Relaxed structures: P42/mnm MgSb2O6(100) on P41212 TeO2(101)

1 cell of MgSb2O6(100) on 1 of TeO2(101), with [010] along [010]; the film is strained by +2.7% and −3.0% in the plane and −0.1% along its normal. The learned potential PET-MAD placed the film on the substrate, for up to three pairs of terminations. DFT then relaxed up to 6 Å on each side of the interface, with the rest of the substrate held and the rest of the film rigid, and the same atoms of each slab alone.

The interface (8 Mg, 88 O, 16 Sb and 20 Te atoms), relaxed in r2SCAN+rVV10:
132
Lattice="4.7759 0 0 0 8.9761 0 0 0 51.84" pbc="T T F"
O 3.868 0.232 6.509
Te 4.733 7.467 6.611
O 0.721 5.413 6.752
O 4.028 2.971 7.01
Te 2.676 1.696 7.339
O 3.372 6.709 7.689
O 1.035 8.15 8.098
Te 0.17 4.393 8.234
O 1.564 3.124 8.49
O 3.112 1.051 9.077
O 1.621 5.573 9.381
Te 2.272 7.318 9.372
Te 4.685 1.395 10.521
O 4.13 3.183 10.733
O 0.658 7.744 10.682
O 3.628 5.796 11.24
Te 2.497 4.29 11.542
O 3.543 0.507 11.745
O 1.155 1.86 12.165
Te 0.109 7.053 12.368
O 1.233 5.567 12.655
O 3.044 3.693 13.244
O 1.731 8.14 13.179
Te 2.279 0.957 13.379
Te 4.667 3.952 14.575
O 0.656 1.215 14.71
O 4.119 5.744 14.775
O 3.62 8.317 15.299
Te 2.497 6.831 15.586
O 3.543 3.049 15.789
O 1.155 4.401 16.209
Te 0.109 0.618 16.412
O 1.233 8.109 16.699
O 1.731 1.705 17.222
O 3.044 6.234 17.288
Te 2.279 3.498 17.423
Te 4.667 6.493 18.619
O 0.656 3.756 18.754
O 4.119 8.285 18.819
O 3.62 1.882 19.342
Te 2.497 0.396 19.63
O 3.543 5.59 19.833
O 1.155 6.942 20.253
Te 0.122 3.189 20.488
O 1.181 1.635 20.757
O 1.785 4.181 21.202
O 3.077 8.787 21.344
Te 2.262 5.98 21.449
Te 4.719 0.237 22.556
O 0.532 6.14 22.661
O 4.094 1.911 22.928
O 3.517 4.479 23.63
O 3.746 8.186 23.901
O 1.278 0.522 24.297
Te 0.19 5.718 24.445
O 1.085 4 24.606
Te 2.797 3.16 24.759
O 2.02 6.645 24.89
Te 2.399 8.43 25.294
O 3.416 4.038 26.349
O 0.555 8.135 26.842
O 0.828 2.248 26.904
O 0.945 5.324 27.077
Sb 0.018 3.711 27.773
Mg 0.082 0.783 27.963
Sb 0.117 6.751 28.083
O 3.743 2.311 28.771
O 3.832 5.263 28.766
O 3.764 8.203 28.83
O 1.39 3.754 29.322
O 1.498 0.749 29.384
O 1.492 6.823 29.416
Sb 2.389 2.336 30.209
Mg 2.425 5.252 30.26
Sb 2.445 8.276 30.326
O 3.327 0.831 31.154
O 3.368 3.74 31.194
O 3.388 6.806 31.204
O 0.982 2.322 31.647
O 0.928 5.285 31.688
O 0.981 8.245 31.668
Mg 0.04 0.791 32.591
Sb 0.041 3.76 32.59
Sb 0.04 6.797 32.591
O 3.887 2.319 33.54
O 3.93 5.279 33.504
O 3.885 8.238 33.538
O 1.543 0.79 34
O 1.499 3.75 33.962
O 1.499 6.807 33.962
Sb 2.428 2.309 34.912
Mg 2.428 5.279 34.912
Sb 2.429 8.248 34.912
O 3.314 0.791 35.825
O 3.358 3.75 35.862
O 3.359 6.807 35.861
O 0.972 2.319 36.285
O 0.928 5.279 36.323
O 0.971 8.238 36.285
Mg 0.04 0.791 37.234
Sb 0.041 3.76 37.234
Sb 0.04 6.797 37.234
O 3.93 5.279 38.147
O 3.887 2.319 38.184
O 3.885 8.238 38.181
O 1.543 0.79 38.643
O 1.499 3.75 38.605
O 1.499 6.807 38.606
Sb 2.428 2.309 39.556
Mg 2.428 5.279 39.556
Sb 2.429 8.248 39.556
O 3.316 0.791 40.465
O 3.36 3.753 40.505
O 3.362 6.805 40.504
O 0.99 2.324 40.957
O 0.923 5.279 40.987
O 0.989 8.234 40.957
Mg 0.064 0.791 41.868
Sb 0.026 3.768 41.894
Sb 0.025 6.79 41.894
O 3.841 2.29 42.781
O 3.861 5.279 42.799
O 3.84 8.267 42.779
O 1.359 3.727 43.353
O 1.358 6.83 43.354
O 1.41 0.79 43.479
Sb 2.513 2.317 44.214
Sb 2.514 8.238 44.214
Mg 2.437 5.279 44.325
O 3.235 0.79 45.217
O 2.996 3.694 45.349
O 2.999 6.862 45.349

The strained slab of P42/mnm MgSb2O6(100) alone (8 Mg, 48 O and 16 Sb atoms), relaxed in r2SCAN+rVV10:
72
Lattice="4.7759 0 0 0 8.9761 0 0 0 32" pbc="T T F"
O 0.639 2.413 6.734
O 0.638 8.209 6.734
O 0.915 5.311 6.896
Mg 0.073 0.823 7.753
Sb 0.164 3.788 7.867
Sb 0.163 6.834 7.867
O 3.833 5.311 8.597
O 3.781 2.386 8.734
O 3.781 8.237 8.734
O 1.515 0.823 9.283
O 1.48 3.804 9.306
O 1.481 6.819 9.306
Sb 2.451 2.334 10.185
Mg 2.485 5.311 10.204
Sb 2.451 8.288 10.186
O 3.348 0.823 11.089
O 3.413 3.778 11.125
O 3.413 6.845 11.125
O 1.015 2.351 11.577
O 0.966 5.312 11.616
O 1.015 8.271 11.578
Mg 0.075 0.823 12.517
Sb 0.075 3.793 12.517
Sb 0.074 6.83 12.518
O 3.965 5.311 13.43
O 3.921 2.352 13.467
O 3.919 8.271 13.464
O 1.577 0.823 13.926
O 1.534 3.783 13.889
O 1.534 6.84 13.889
Sb 2.462 2.342 14.839
Mg 2.463 5.311 14.839
Sb 2.463 8.281 14.839
O 3.349 0.823 15.752
O 3.393 3.783 15.788
O 3.393 6.839 15.787
O 1.006 2.352 16.212
O 0.962 5.311 16.249
O 1.005 8.27 16.212
Mg 0.075 0.823 17.16
Sb 0.075 3.793 17.16
Sb 0.074 6.83 17.161
O 3.921 2.352 18.11
O 3.965 5.311 18.073
O 3.919 8.271 18.108
O 1.534 3.783 18.532
O 1.534 6.84 18.532
O 1.577 0.823 18.57
Sb 2.462 2.342 19.482
Mg 2.463 5.311 19.482
Sb 2.463 8.281 19.482
O 3.35 0.824 20.392
O 3.395 3.785 20.432
O 3.397 6.838 20.43
O 1.024 2.356 20.884
O 0.957 5.312 20.914
O 1.024 8.267 20.884
Mg 0.099 0.824 21.794
Sb 0.06 3.8 21.82
Sb 0.06 6.823 21.821
O 3.875 2.323 22.707
O 3.896 5.311 22.726
O 3.874 8.3 22.705
O 1.394 3.76 23.279
O 1.393 6.862 23.28
O 1.444 0.823 23.405
Sb 2.547 2.349 24.141
Sb 2.549 8.271 24.141
Mg 2.471 5.311 24.251
O 3.269 0.823 25.144
O 3.031 3.727 25.276
O 3.033 6.894 25.275
